Relaxed point defects in Cu2SnBeS4 (I-4)

Each is one defect in a periodic cell, named by the atoms that it adds and removes. Nearby atoms may have rearranged, and its site needn't be the most stable one. Unless it was free, the lattice is the bulk crystal's, which may come from another functional.

S in place of one Be atom (Be5Cu12S25Sn6, charge +1, atomic moments summing to 0.9 μB), loosely relaxed in r2SCAN+rVV10:
48
Lattice="2.6429 -7.9287 -5.1989 2.6429 7.9287 -5.1989 7.9287 -2.6429 5.1989" pbc="T T T"
Cu 5.315 -2.629 -7.759
Be 7.875 0.017 -7.782
Cu 5.226 2.692 -7.741
S 3.836 -3.964 -6.613
S 6.732 -1.29 -6.582
S 3.78 1.314 -6.62
Sn 5.213 -5.327 -5.178
Cu 7.898 -2.646 -5.188
Cu 13.195 -2.619 -5.169
Sn 5.238 0.029 -5.202
Sn 5.162 5.31 -5.223
S 6.85 1.391 -3.877
S 6.562 -3.842 -3.797
S 9.333 -1.524 -3.837
S 3.953 -1.448 -3.789
S 3.848 3.906 -3.849
S 3.889 -6.722 -3.697
S 11.934 -3.827 -3.731
Cu 2.481 -0.073 -2.686
Cu 8.013 -0.138 -2.67
Cu 7.927 -5.287 -2.628
Be 10.592 -2.685 -2.605
Be 5.27 -2.629 -2.616
S 5.872 2.334 -2.115
S 6.468 -6.608 -1.458
S 9.383 -3.966 -1.453
S 1.061 -1.326 -1.465
S 6.461 -1.305 -1.455
S 9.352 1.324 -1.514
S 9.433 -9.188 -1.43
S 4.052 -3.885 -1.432
S 6.719 4.18 -1.325
S 3.794 0.989 -1.234
Cu 5.305 -5.206 -0.102
Sn 7.95 -2.616 -0.058
Cu 10.549 0.065 -0.056
Sn 7.941 -7.892 -0.035
Cu 10.549 -5.289 -0.008
Sn 8.034 2.612 0.042
Cu 5.264 -0.092 0.088
S 9.212 -6.451 1.419
S 6.609 -4.049 1.361
S 9.234 -1.137 1.372
S 6.621 1.189 1.404
S 3.856 -1.212 1.461
Cu 5.375 -2.5 2.506
Be 7.875 -5.274 2.55
Be 7.946 0.039 2.587

S in place of one Be atom (Be5Cu12S25Sn6, charge -1, atomic moments summing to 0.8 μB), loosely relaxed in r2SCAN+rVV10:
48
Lattice="2.6429 -7.9287 -5.1989 2.6429 7.9287 -5.1989 7.9287 -2.6429 5.1989" pbc="T T T"
Cu 5.316 -2.594 -7.834
S 3.91 -3.961 -6.628
S 6.798 -1.305 -6.624
S 3.841 1.352 -6.593
Cu 2.693 -7.886 -5.161
Sn 5.375 -5.264 -5.182
Sn 5.389 0.078 -5.225
Cu 2.701 2.779 -5.213
Sn 5.209 5.345 -5.2
Cu 7.963 -2.58 -5.098
S 4.051 -1.49 -3.924
S 6.625 1.491 -3.824
S 3.986 3.925 -3.799
S 3.971 -6.666 -3.706
S 6.604 -3.743 -3.698
S 11.924 -3.743 -3.723
S 9.304 -1.39 -3.721
Cu 2.346 -0.309 -3.046
Be 5.289 -7.898 -2.593
Cu 2.635 -5.216 -2.561
Cu 7.948 -5.217 -2.58
Be 5.27 -2.576 -2.586
Be 10.61 -2.578 -2.574
Cu 7.854 0.015 -2.647
Be 10.466 2.593 -2.639
S 1.023 -1.386 -1.492
S 9.456 -9.185 -1.418
S 6.502 -6.585 -1.447
S 4.081 -3.853 -1.423
S 9.406 -3.893 -1.416
S 6.412 -1.24 -1.397
S 9.305 1.332 -1.441
S 3.365 0.515 -1.255
S 4.796 2.153 -1.332
S 6.59 4.135 -1.33
Cu 5.258 -5.271 -0.052
Sn 7.935 -7.904 -0.021
Cu 10.554 -5.308 -0.032
Sn 7.885 -2.593 -0.044
Sn 7.993 2.762 0.004
Cu 5.226 0.238 0.071
S 9.234 -1.116 1.327
S 9.211 -6.448 1.41
S 6.593 -4.086 1.36
S 3.981 -1.171 1.475
S 6.708 1.266 1.476
Cu 5.37 -2.58 2.588
Be 7.998 0.037 2.617

S in place of one Sn atom (Be6Cu12S25Sn5, charge +1, atomic moments summing to 0.8 μB), loosely relaxed in r2SCAN+rVV10:
48
Lattice="2.6429 -7.9287 -5.1989 2.6429 7.9287 -5.1989 7.9287 -2.6429 5.1989" pbc="T T T"
Cu 5.287 0.019 -10.373
Cu 5.313 2.626 -7.768
Cu 5.343 -2.626 -7.749
S 6.802 -1.35 -6.686
S 3.817 -3.962 -6.609
S 3.963 1.28 -6.482
Cu 7.939 -2.619 -5.276
S 5.225 0.124 -5.251
Sn 5.291 -5.266 -5.198
Cu 2.643 2.615 -5.194
Cu 7.875 2.599 -5.169
Cu 2.669 -2.608 -5.108
S 6.505 1.435 -3.859
S 4 -6.747 -3.777
S 6.615 -3.804 -3.789
S 11.896 -3.841 -3.775
S 3.96 3.84 -3.8
S 9.3 -1.474 -3.748
S 3.94 -1.43 -3.744
Cu 7.875 0.065 -2.691
Be 5.3 -7.945 -2.605
Cu 7.922 -5.27 -2.581
Be 10.581 -2.711 -2.591
Be 5.3 -2.603 -2.633
Cu 2.627 -0.047 -2.617
Be 5.232 2.629 -2.616
Be 10.568 2.624 -2.615
S 6.486 3.917 -1.456
S 9.393 -9.242 -1.428
S 6.474 -6.62 -1.419
S 9.395 -3.96 -1.395
S 4.117 -3.926 -1.435
S 1.148 -1.337 -1.418
S 6.479 -1.304 -1.443
S 4.079 1.327 -1.423
S 9.373 1.296 -1.449
Sn 7.929 -7.946 -0.019
Sn 2.649 -2.62 -0.017
Sn 7.908 -2.643 -0.018
Cu 5.285 -0.002 0.003
Sn 7.929 2.626 0.002
S 9.25 -6.513 1.446
S 6.601 -4.128 1.405
S 3.972 -1.198 1.419
S 9.215 -1.195 1.429
S 6.604 1.191 1.431
Cu 5.305 -2.653 2.591
Be 7.922 0.013 2.602

Cu in place of one S atom (Be6Cu13S23Sn6, charge +1), relaxed in r2SCAN+rVV10:
48
Lattice="2.6429 -7.9287 -5.1989 2.6429 7.9287 -5.1989 7.9287 -2.6429 5.1989" pbc="T T T"
Cu 6.24 0.702 -8.461
Cu 5.258 -2.717 -7.747
Cu 5.154 2.862 -7.663
Be 8.266 -0.172 -7.618
S 6.698 -1.175 -6.761
S 3.888 1.309 -6.701
S 3.882 -4.057 -6.567
Cu 2.695 -2.615 -5.291
Cu 7.853 -2.69 -5.204
Cu 7.941 2.642 -5.164
Cu 2.701 2.662 -5.234
Sn 5.294 5.28 -5.192
Sn 5.292 0.049 -5.141
Sn 4.939 -5.614 -4.909
S 6.466 -3.884 -3.874
S 11.936 -3.81 -3.77
S 9.245 -1.453 -3.843
S 3.968 -1.436 -3.797
S 3.977 3.839 -3.764
S 6.576 1.519 -3.733
Cu 7.914 -5.237 -2.727
Be 5.313 -2.642 -2.656
Be 10.556 -2.64 -2.656
Cu 7.944 0.026 -2.626
Cu 2.706 0.07 -2.585
Be 5.212 2.652 -2.508
S 9.397 -9.185 -1.485
S 9.4 -3.945 -1.495
S 6.478 -1.313 -1.472
S 9.427 1.354 -1.467
S 6.528 -6.576 -1.431
S 4.144 -3.944 -1.424
S 1.242 -1.303 -1.443
S 6.471 3.994 -1.436
S 4.019 1.394 -1.299
Cu 10.407 5.193 -0.174
Sn 7.965 -2.608 -0.065
Sn 7.96 2.668 -0.061
Sn 7.97 -7.904 0.001
Cu 5.349 0.064 -0.041
S 9.269 -6.386 1.368
S 6.66 -4.065 1.388
S 4.037 -1.181 1.367
S 9.284 -1.169 1.377
S 6.678 1.228 1.389
Be 7.945 -5.237 2.578
Cu 5.315 -2.651 2.585
Be 8.001 0.056 2.566

Cu in place of one S atom (Be6Cu13S23Sn6, charge -1), loosely relaxed in r2SCAN+rVV10:
48
Lattice="2.6429 -7.9287 -5.1989 2.6429 7.9287 -5.1989 7.9287 -2.6429 5.1989" pbc="T T T"
S 4.668 -0.577 -8.603
Cu 5.322 -2.572 -7.682
Be 8.033 -0.164 -7.599
Cu 5.034 2.859 -7.564
S 3.882 -4.005 -6.669
S 6.903 -1.38 -6.399
S 3.784 1.433 -6.389
Cu 2.696 -2.646 -5.296
Sn 5.333 0.008 -5.177
Cu 7.892 2.595 -5.195
Sn 5.226 5.279 -5.205
Cu 8.043 -2.843 -5.082
Sn 5.042 -5.501 -5.044
S 6.51 -3.904 -3.807
S 3.982 -1.468 -3.805
S 9.377 -1.533 -3.764
S 6.578 1.469 -3.727
S 3.918 3.888 -3.746
Cu 3.581 -6.99 -3.641
Cu 7.98 -5.277 -2.692
Be 10.54 2.568 -2.678
Be 5.295 -2.671 -2.647
Be 10.805 -2.507 -2.554
Cu 7.939 -0.073 -2.639
Cu 2.661 0.012 -2.627
Be 5.213 2.658 -2.567
S 9.32 -9.216 -1.556
S 6.475 -6.61 -1.453
S 9.499 -3.925 -1.534
S 1.187 -1.386 -1.534
S 6.451 -1.351 -1.463
S 9.357 1.316 -1.54
S 6.447 3.921 -1.519
S 4.091 -3.952 -1.417
S 4.018 1.369 -1.402
Cu 10.255 5.043 -0.368
Sn 7.995 -2.642 -0.104
Cu 5.26 0.022 -0.052
Sn 7.916 -7.957 -0.041
Cu 10.439 0.153 0.067
Sn 8.123 2.866 0.093
S 9.267 -6.466 1.313
S 6.655 -4.106 1.315
S 6.627 1.174 1.328
S 9.209 -1.19 1.419
S 3.892 -1.146 1.372
Cu 5.249 -2.694 2.487
Be 7.896 0.076 2.519

Cu in place of one S atom (Be6Cu13S23Sn6, charge -3), loosely relaxed in r2SCAN+rVV10:
48
Lattice="2.6429 -7.9287 -5.1989 2.6429 7.9287 -5.1989 7.9287 -2.6429 5.1989" pbc="T T T"
S 4.772 -0.538 -8.639
Cu 5.288 -2.617 -7.786
Be 8.043 -0.521 -7.533
Cu 4.99 2.905 -7.366
S 3.784 -3.964 -6.775
S 6.878 -1.644 -6.35
S 3.768 1.388 -6.357
Cu 2.875 -7.594 -5.366
Sn 5.416 -0.035 -5.254
Sn 4.867 -5.573 -5.181
Cu 7.907 2.576 -5.223
Sn 5.205 5.301 -5.218
Cu 8.189 -2.926 -4.996
S 6.426 -3.927 -3.923
S 4.001 -1.439 -3.866
S 9.485 -1.484 -3.783
S 6.624 1.421 -3.751
S 3.967 3.833 -3.751
Cu 3.781 -6.909 -3.202
Cu 7.763 -5.38 -2.762
Be 5.302 -2.661 -2.732
Cu 2.687 0.024 -2.687
Be 10.866 -2.497 -2.644
Cu 8.063 -0.048 -2.637
Be 5.282 2.604 -2.558
S 5.637 -6.537 -1.982
S 9.439 -3.985 -1.596
S 9.357 -9.21 -1.461
S 6.485 -1.359 -1.525
S 1.209 -1.245 -1.455
S 6.532 3.852 -1.497
S 4.115 -3.851 -1.392
S 4.036 1.362 -1.43
S 9.356 1.426 -1.439
Sn 7.812 -7.585 -0.168
Sn 7.995 -2.678 -0.156
Cu 10.551 -5.294 -0.083
Cu 5.228 -0.067 -0.117
Cu 10.432 0.146 0.064
Sn 8.049 2.856 0.3
S 6.68 -4.143 1.291
S 6.493 1.079 1.342
S 3.959 -1.283 1.398
S 9.171 -1.204 1.377
S 9.342 -6.394 1.506
Be 7.789 0.006 2.529
Be 7.953 -5.285 2.594
Cu 5.37 -2.733 2.575

Cu in place of one Sn atom (Be6Cu13S24Sn5, charge -3), loosely relaxed in r2SCAN+rVV10:
48
Lattice="2.6429 -7.9287 -5.1989 2.6429 7.9287 -5.1989 7.9287 -2.6429 5.1989" pbc="T T T"
Cu 5.279 0.013 -10.372
Cu 5.336 -2.6 -7.762
Cu 5.252 2.585 -7.758
Be 7.872 -0.082 -7.747
S 3.828 -3.957 -6.631
S 6.687 -1.221 -6.587
S 3.896 1.212 -6.577
Sn 5.306 -5.284 -5.225
Cu 7.879 -2.555 -5.221
Cu 5.304 -0.009 -5.199
Sn 10.532 0.019 -5.173
Cu 2.703 2.552 -5.234
Sn 5.289 5.241 -5.217
Cu 2.692 -2.603 -5.136
Cu 7.852 2.58 -5.145
S 3.998 -6.734 -3.782
S 6.592 -3.815 -3.779
S 11.869 -3.83 -3.766
S 9.247 -1.46 -3.76
S 4.07 -1.398 -3.834
S 6.504 1.38 -3.82
S 3.975 3.811 -3.785
Be 5.203 -2.595 -2.667
Be 5.359 2.589 -2.679
Cu 7.928 -5.265 -2.58
Cu 2.687 -0.062 -2.637
Cu 7.868 0.034 -2.619
Be 10.568 2.622 -2.604
Be 10.623 -2.562 -2.54
S 4.1 1.334 -1.456
S 9.379 -9.21 -1.418
S 6.468 -6.625 -1.436
S 4.111 -3.974 -1.435
S 9.406 -3.948 -1.418
S 1.167 -1.342 -1.416
S 6.468 -1.349 -1.423
S 9.408 1.309 -1.416
S 6.435 3.974 -1.421
Sn 7.953 2.681 -0.061
Sn 7.941 -2.644 -0.004
Cu 5.277 0.004 -0.007
S 9.243 -6.47 1.419
S 6.614 -4.131 1.408
S 3.95 -1.192 1.405
S 9.24 -1.18 1.441
S 6.634 1.208 1.398
Cu 5.296 -2.65 2.595
Be 7.939 0.019 2.59

Cu in place of one Sn atom (Be6Cu13S24Sn5, charge -2, atomic moments summing to 0.9 μB), loosely relaxed in r2SCAN+rVV10:
48
Lattice="2.6429 -7.9287 -5.1989 2.6429 7.9287 -5.1989 7.9287 -2.6429 5.1989" pbc="T T T"
Cu 5.283 0.013 -10.376
Cu 5.348 -2.612 -7.772
Be 7.868 -0.052 -7.755
Cu 5.242 2.595 -7.78
S 3.833 -3.963 -6.626
S 6.647 -1.198 -6.587
S 3.931 1.199 -6.588
Cu 2.726 2.564 -5.265
Sn 5.309 -5.277 -5.221
Cu 7.85 -2.55 -5.248
Cu 5.296 0.005 -5.189
Sn 10.544 0.01 -5.186
Cu 7.864 2.598 -5.161
Sn 5.288 5.256 -5.216
Cu 2.69 -2.611 -5.138
S 3.996 -6.726 -3.792
S 6.589 -3.812 -3.778
S 11.878 -3.839 -3.776
S 9.258 -1.463 -3.767
S 4.059 -1.404 -3.828
S 6.521 1.406 -3.816
S 3.983 3.812 -3.782
Be 5.352 2.595 -2.653
Cu 7.927 -5.263 -2.58
Be 5.206 -2.6 -2.65
Cu 2.679 -0.061 -2.625
Cu 7.861 0.018 -2.626
Be 10.57 2.621 -2.599
Be 10.625 -2.597 -2.55
S 9.387 -9.216 -1.421
S 6.469 -6.62 -1.431
S 4.1 -3.969 -1.433
S 9.407 -3.953 -1.412
S 6.464 -1.351 -1.412
S 1.168 -1.344 -1.413
S 4.101 1.331 -1.448
S 9.397 1.297 -1.423
S 6.442 3.984 -1.408
Sn 7.938 -2.65 -0.005
Cu 5.272 0 0.001
Sn 7.94 2.664 -0.034
S 9.24 -6.475 1.42
S 6.619 -4.125 1.414
S 3.936 -1.191 1.422
S 9.252 -1.186 1.423
S 6.629 1.197 1.411
Cu 5.298 -2.649 2.595
Be 7.948 0.01 2.592

Be in place of one S atom (Be7Cu12S23Sn6, charge +2), loosely relaxed in r2SCAN+rVV10:
48
Lattice="2.6429 -7.9287 -5.1989 2.6429 7.9287 -5.1989 7.9287 -2.6429 5.1989" pbc="T T T"
Cu 5.229 -2.622 -7.887
Be 5.368 0.104 -7.922
Be 8.297 -0.218 -7.581
S 6.628 -1.1 -6.785
S 3.879 -3.965 -6.689
S 4.01 1.259 -6.743
Cu 2.649 2.772 -5.152
Sn 4.85 -5.568 -5.05
Cu 2.85 -7.499 -5.04
Sn 5.319 0.048 -4.959
Cu 8.117 -3.058 -4.897
S 6.387 -3.933 -3.868
S 11.944 -3.67 -3.925
S 3.919 -1.478 -3.785
S 9.235 -1.428 -3.833
S 4.011 3.887 -3.779
S 6.612 1.587 -3.695
Cu 2.733 -5.339 -2.811
Cu 7.903 -5.206 -2.748
Be 10.528 -2.625 -2.68
Be 5.283 -2.677 -2.634
Cu 2.666 0.016 -2.578
Cu 7.935 0.035 -2.616
Be 5.201 2.693 -2.494
S 9.458 -9.162 -1.476
S 4.108 -4.015 -1.49
S 9.409 -3.937 -1.513
S 6.454 -1.316 -1.487
S 9.502 1.32 -1.527
S 6.527 4.02 -1.461
S 6.528 -6.581 -1.446
S 1.184 -1.236 -1.341
S 3.999 1.401 -1.348
Sn 7.984 2.591 -0.158
Cu 10.599 -5.288 -0.109
Sn 2.683 -2.648 -0.063
Sn 7.964 -2.596 -0.09
Cu 5.345 0.111 -0.072
Sn 7.991 -7.893 -0.02
Cu 5.317 -5.26 0.017
S 4.024 -1.147 1.335
S 9.309 -6.431 1.379
S 6.681 -4.049 1.381
S 9.297 -1.173 1.355
S 6.67 1.263 1.363
Be 7.995 0.082 2.52
Be 8 -5.189 2.572
Cu 5.354 -2.569 2.56

Be in place of one S atom (Be7Cu12S23Sn6, charge -2), loosely relaxed in r2SCAN+rVV10:
48
Lattice="2.6429 -7.9287 -5.1989 2.6429 7.9287 -5.1989 7.9287 -2.6429 5.1989" pbc="T T T"
Cu 5.224 -2.529 -7.89
Be 7.943 -0.069 -7.698
Be 5.382 0.118 -7.709
S 3.824 -3.945 -6.795
S 3.941 1.251 -6.566
S 6.597 -1.183 -6.545
Sn 4.963 -5.499 -5.178
Cu 2.657 2.812 -5.208
Cu 7.917 2.648 -5.08
Cu 8.12 -2.829 -5.035
Sn 5.216 0.037 -4.827
Cu 3.166 -7.227 -4.671
S 6.494 -3.901 -3.971
S 12.143 -3.446 -3.93
S 3.88 -1.621 -3.771
S 9.314 -1.399 -3.793
S 3.99 3.913 -3.781
S 6.624 1.549 -3.637
Cu 2.778 -5.459 -2.827
Cu 7.87 -5.368 -2.748
Be 5.296 -2.825 -2.661
Be 10.591 -2.61 -2.702
Cu 2.653 -0.036 -2.635
Cu 7.975 -0.013 -2.551
Be 5.232 2.742 -2.528
S 6.188 -6.459 -1.587
S 9.405 -4.017 -1.579
S 4.157 -4.167 -1.527
S 6.405 -1.412 -1.499
S 4.057 1.374 -1.468
S 6.513 3.97 -1.454
S 9.37 1.418 -1.431
S 1.086 -1.06 -1.295
Sn 8.015 -7.844 -0.272
Sn 2.638 -2.635 -0.203
Cu 10.471 -5.42 -0.079
Sn 7.971 -2.67 -0.136
Cu 5.096 -0.119 -0.099
Sn 7.854 2.612 0.235
S 9.317 -1.209 1.253
S 6.659 -4.054 1.373
S 6.46 0.882 1.426
S 3.852 -1.231 1.485
S 9.259 -6.447 1.553
Be 7.948 -0.083 2.523
Be 7.935 -5.17 2.679
Cu 5.367 -2.589 2.667
S 7.093 -1.491 3.8

Be in place of one S atom (Be7Cu12S23Sn6, charge -4), loosely relaxed in r2SCAN+rVV10:
48
Lattice="2.6429 -7.9287 -5.1989 2.6429 7.9287 -5.1989 7.9287 -2.6429 5.1989" pbc="T T T"
Cu 5.368 -2.57 -7.793
Be 5.318 0.256 -7.593
Be 8.122 -0.253 -7.517
S 3.831 1.574 -7.065
S 3.868 -3.968 -6.78
S 6.541 -0.973 -6.489
Cu 2.756 2.746 -5.286
Cu 7.807 -2.61 -5.235
Sn 4.931 -5.507 -5.102
Cu 7.872 2.502 -5.018
Cu 3.132 -7.287 -4.773
Sn 4.584 0.477 -4.539
S 6.569 -3.987 -3.969
S 9.185 -1.406 -3.912
S 12.282 -3.462 -3.831
S 4.014 3.836 -3.743
S 3.977 -1.801 -3.617
S 6.651 1.454 -3.491
Cu 2.815 -5.339 -3.134
Be 10.629 -2.48 -2.862
Cu 7.971 -5.406 -2.75
Be 5.337 -2.979 -2.621
Cu 2.715 -0.081 -2.588
Cu 8.008 -0.072 -2.465
Be 5.325 2.716 -2.483
S 9.502 -3.94 -1.658
S 4.235 -4.424 -1.593
S 6.344 -6.522 -1.513
S 6.452 -1.527 -1.469
S 4.071 1.356 -1.359
S 9.368 1.453 -1.372
S 6.44 4.059 -1.419
S 1.041 -1.026 -1.349
Sn 2.636 -2.742 -0.286
Sn 7.994 -7.877 -0.183
Cu 10.595 -5.266 -0.127
Sn 8.034 -2.731 -0.098
Cu 5.143 -0.222 -0.109
Sn 7.809 2.705 0.292
S 9.311 -1.205 1.289
S 9.195 -6.301 1.376
S 6.617 -4.089 1.35
S 6.481 0.821 1.401
S 3.851 -1.276 1.469
Be 7.94 -0.076 2.539
Cu 5.357 -2.64 2.626
Be 7.876 -5.151 2.678
S 7.008 -1.465 3.804

Be in place of one S atom (Be7Cu12S23Sn6, charge +1, atomic moments summing to 0.7 μB), loosely relaxed in r2SCAN+rVV10:
48
Lattice="2.6429 -7.9287 -5.1989 2.6429 7.9287 -5.1989 7.9287 -2.6429 5.1989" pbc="T T T"
Cu 5.232 -2.557 -7.892
Be 5.38 0.092 -7.824
Be 8.262 -0.228 -7.578
S 3.862 -3.93 -6.748
S 6.648 -1.123 -6.686
S 4.032 1.294 -6.688
Sn 4.881 -5.491 -5.082
Cu 8.121 -3.013 -4.956
Cu 2.954 -7.341 -4.903
Sn 5.3 0.074 -4.922
S 6.43 -3.905 -3.873
S 12.049 -3.545 -3.935
S 3.911 -1.486 -3.785
S 9.253 -1.431 -3.833
S 3.969 3.891 -3.791
S 6.618 1.603 -3.678
Cu 2.833 -5.443 -2.951
Cu 7.909 -5.243 -2.735
Be 10.597 -2.593 -2.685
Be 5.274 -2.695 -2.643
Cu 2.645 0.015 -2.59
Cu 7.905 0.004 -2.614
Be 5.201 2.728 -2.505
S 9.473 1.301 -1.57
S 4.083 -4.022 -1.508
S 9.425 -3.923 -1.548
S 6.438 -1.35 -1.492
S 6.514 4.005 -1.488
S 9.5 -9.189 -1.431
S 6.507 -6.595 -1.43
S 3.989 1.419 -1.383
S 1.18 -1.235 -1.332
Cu 10.59 -5.28 -0.123
Sn 2.654 -2.659 -0.07
Sn 7.975 -2.605 -0.104
Cu 5.263 0.042 -0.13
Sn 7.964 2.567 -0.062
Sn 8.004 -7.905 -0.024
Cu 5.298 -5.24 0.015
Cu 10.555 0.128 0.005
S 9.28 -1.165 1.34
S 9.334 -6.445 1.375
S 6.698 -4.057 1.366
S 4 -1.191 1.354
S 6.551 1.131 1.374
Be 7.94 0.074 2.511
Be 7.991 -5.22 2.587
Cu 5.392 -2.594 2.595

Be in place of one S atom (Be7Cu12S23Sn6, charge -1, atomic moments summing to 0.7 μB), loosely relaxed in r2SCAN+rVV10:
48
Lattice="2.6429 -7.9287 -5.1989 2.6429 7.9287 -5.1989 7.9287 -2.6429 5.1989" pbc="T T T"
Cu 5.222 -2.512 -7.907
Be 8 -0.112 -7.651
Be 5.394 0.115 -7.725
S 3.832 -3.915 -6.797
S 6.61 -1.19 -6.565
S 3.945 1.249 -6.575
Sn 4.954 -5.502 -5.191
Cu 7.928 2.653 -5.149
Cu 8.095 -2.925 -5.005
Sn 5.24 0.043 -4.844
Cu 3.105 -7.197 -4.714
S 6.453 -3.927 -3.914
S 12.138 -3.438 -3.948
S 3.878 -1.596 -3.779
S 9.262 -1.452 -3.788
S 3.961 3.891 -3.788
S 6.63 1.571 -3.663
Cu 2.779 -5.457 -2.813
Cu 7.885 -5.34 -2.742
Be 10.61 -2.617 -2.688
Be 5.27 -2.779 -2.65
Cu 2.654 -0.021 -2.629
Cu 7.918 -0.023 -2.58
Be 5.239 2.739 -2.531
S 9.395 -3.982 -1.58
S 6.351 -6.564 -1.494
S 4.095 -4.088 -1.49
S 6.399 -1.395 -1.493
S 4.061 1.381 -1.471
S 9.393 1.35 -1.498
S 6.509 3.98 -1.466
S 9.603 -9.294 -1.381
S 1.155 -1.19 -1.32
Sn 7.978 -7.906 -0.086
Cu 10.5 -5.348 -0.119
Sn 2.635 -2.654 -0.09
Sn 7.966 -2.65 -0.122
Cu 5.135 -0.078 -0.111
Cu 10.546 0.133 -0.007
Sn 7.909 2.594 0.165
S 9.276 -1.194 1.309
S 6.675 -4.073 1.371
S 6.459 0.947 1.406
S 9.308 -6.456 1.472
S 3.89 -1.211 1.454
Be 7.912 -0.003 2.528
Be 7.952 -5.227 2.646
Cu 5.378 -2.609 2.639

Be in place of one S atom (Be7Cu12S23Sn6, charge -3, atomic moments summing to 0.7 μB), relaxed in r2SCAN+rVV10:
48
Lattice="2.6429 -7.9287 -5.1989 2.6429 7.9287 -5.1989 7.9287 -2.6429 5.1989" pbc="T T T"
Cu 5.374 -2.552 -7.724
Be 5.329 0.238 -7.558
Be 8.191 -0.286 -7.45
S 3.869 1.605 -7.081
S 3.872 -3.97 -6.765
S 6.588 -0.957 -6.468
Cu 7.802 -2.664 -5.272
Cu 2.699 2.74 -5.264
Sn 4.902 -5.518 -5.093
Cu 7.903 2.506 -5.096
Cu 3.072 -7.33 -4.874
Sn 4.482 0.526 -4.533
S 6.563 -4.003 -3.957
S 9.172 -1.465 -3.917
S 12.307 -3.467 -3.777
S 3.951 3.85 -3.74
S 3.985 -1.788 -3.649
S 6.612 1.457 -3.58
Cu 2.875 -5.388 -3.181
Be 10.662 -2.481 -2.827
Cu 8.011 -5.339 -2.738
Be 5.328 -2.965 -2.642
Cu 2.699 -0.147 -2.535
Cu 7.911 -0.104 -2.529
Be 5.307 2.714 -2.524
Be 10.53 2.709 -2.541
S 4.203 -4.386 -1.616
S 9.503 -3.885 -1.624
S 6.419 -1.517 -1.472
S 9.362 1.355 -1.473
S 6.42 4.043 -1.478
S 9.49 -9.245 -1.372
S 6.537 -6.619 -1.412
S 4.035 1.366 -1.386
S 1.088 -1.2 -1.307
Cu 10.645 -5.211 -0.177
Sn 2.7 -2.771 -0.149
Sn 8.007 -2.687 -0.077
Cu 5.162 -0.155 -0.139
Sn 7.996 -7.919 0.027
Sn 7.886 2.711 0.193
S 9.261 -6.301 1.307
S 6.627 -4.095 1.369
S 9.255 -1.203 1.364
S 6.489 0.921 1.357
S 3.884 -1.204 1.464
Be 7.885 0.01 2.53
Cu 5.344 -2.636 2.618

Be in place of one Cu atom (Be7Cu11S24Sn6, charge +1), loosely relaxed in r2SCAN+rVV10:
48
Lattice="2.6429 -7.9287 -5.1989 2.6429 7.9287 -5.1989 7.9287 -2.6429 5.1989" pbc="T T T"
Cu 5.287 -2.611 -7.816
Be 7.905 -0.035 -7.803
S 3.826 -3.947 -6.652
S 6.731 -1.309 -6.605
S 3.833 1.318 -6.631
Sn 5.282 -5.27 -5.251
Cu 7.899 -2.671 -5.184
Sn 5.27 0.012 -5.19
Sn 10.535 0.019 -5.173
Cu 2.649 2.637 -5.191
Sn 5.301 5.276 -5.163
S 3.906 -6.805 -3.872
S 11.943 -3.761 -3.871
S 6.558 -3.852 -3.767
S 3.949 -1.458 -3.771
S 9.238 -1.473 -3.776
S 6.596 1.463 -3.777
S 3.972 3.825 -3.768
Cu 2.649 -5.293 -2.628
Cu 7.926 -5.278 -2.586
Be 5.264 -2.638 -2.605
Be 10.588 -2.612 -2.616
Cu 2.63 0.01 -2.576
Cu 7.915 -0.003 -2.585
Be 5.288 2.634 -2.604
Be 10.542 2.661 -2.6
S 9.415 -3.95 -1.458
S 6.458 -6.626 -1.444
S 4.07 -3.944 -1.443
S 6.461 -1.337 -1.426
S 4.116 1.32 -1.416
S 9.4 1.321 -1.434
S 6.468 3.954 -1.422
S 9.447 -9.288 -1.333
S 1.13 -1.269 -1.336
Cu 5.267 -5.271 -0.01
Cu 10.558 -5.289 -0.002
Sn 7.94 -2.648 -0.036
Cu 5.306 -0.003 0.029
Sn 7.934 2.617 -0.041
S 9.229 -6.455 1.431
S 6.624 -4.099 1.399
S 9.239 -1.188 1.415
S 6.642 1.192 1.443
S 3.973 -1.185 1.453
Cu 5.321 -2.651 2.617
Be 7.961 -0.01 2.597
Be 7.926 -2.642 5.194

Be in place of one Sn atom (Be7Cu12S24Sn5, charge -2), relaxed in r2SCAN+rVV10:
48
Lattice="2.6429 -7.9287 -5.1989 2.6429 7.9287 -5.1989 7.9287 -2.6429 5.1989" pbc="T T T"
Cu 5.329 -2.583 -7.69
Be 7.837 -0.042 -7.704
Cu 5.242 2.604 -7.711
S 3.821 -3.984 -6.61
S 6.61 -1.141 -6.46
S 3.982 1.146 -6.468
Sn 5.305 -5.291 -5.21
Cu 7.899 -2.559 -5.227
Be 5.294 0.002 -5.209
Sn 10.555 -0.001 -5.183
Cu 2.71 2.575 -5.236
Cu 7.848 2.599 -5.166
Sn 5.282 5.266 -5.21
Cu 2.694 -2.598 -5.126
S 4.161 -1.324 -3.953
S 6.424 1.323 -3.94
S 3.975 -6.722 -3.759
S 6.604 -3.819 -3.79
S 11.895 -3.845 -3.765
S 3.953 3.846 -3.765
S 9.305 -1.476 -3.741
Be 5.249 -2.557 -2.703
Cu 2.713 -0.059 -2.72
Cu 7.865 0.04 -2.693
Be 5.306 2.554 -2.71
Cu 7.927 -5.27 -2.584
Be 10.568 2.628 -2.605
Cu 7.919 5.277 -2.59
Be 10.669 -2.604 -2.503
S 4.116 -3.915 -1.459
S 1.207 -1.332 -1.455
S 4.083 1.309 -1.456
S 9.389 -9.238 -1.413
S 6.473 -6.618 -1.42
S 9.403 -3.958 -1.41
S 6.477 -1.321 -1.439
S 9.386 1.304 -1.44
S 6.423 3.928 -1.444
Sn 7.918 -2.651 -0.021
Cu 0.03 -0.012 0.02
Cu 5.263 -0.01 0.008
Sn 7.935 2.66 -0.033
S 9.249 -6.478 1.433
S 6.599 -4.125 1.41
S 3.907 -1.182 1.447
S 9.226 -1.188 1.412
S 6.628 1.194 1.409
Be 7.933 -0.002 2.593
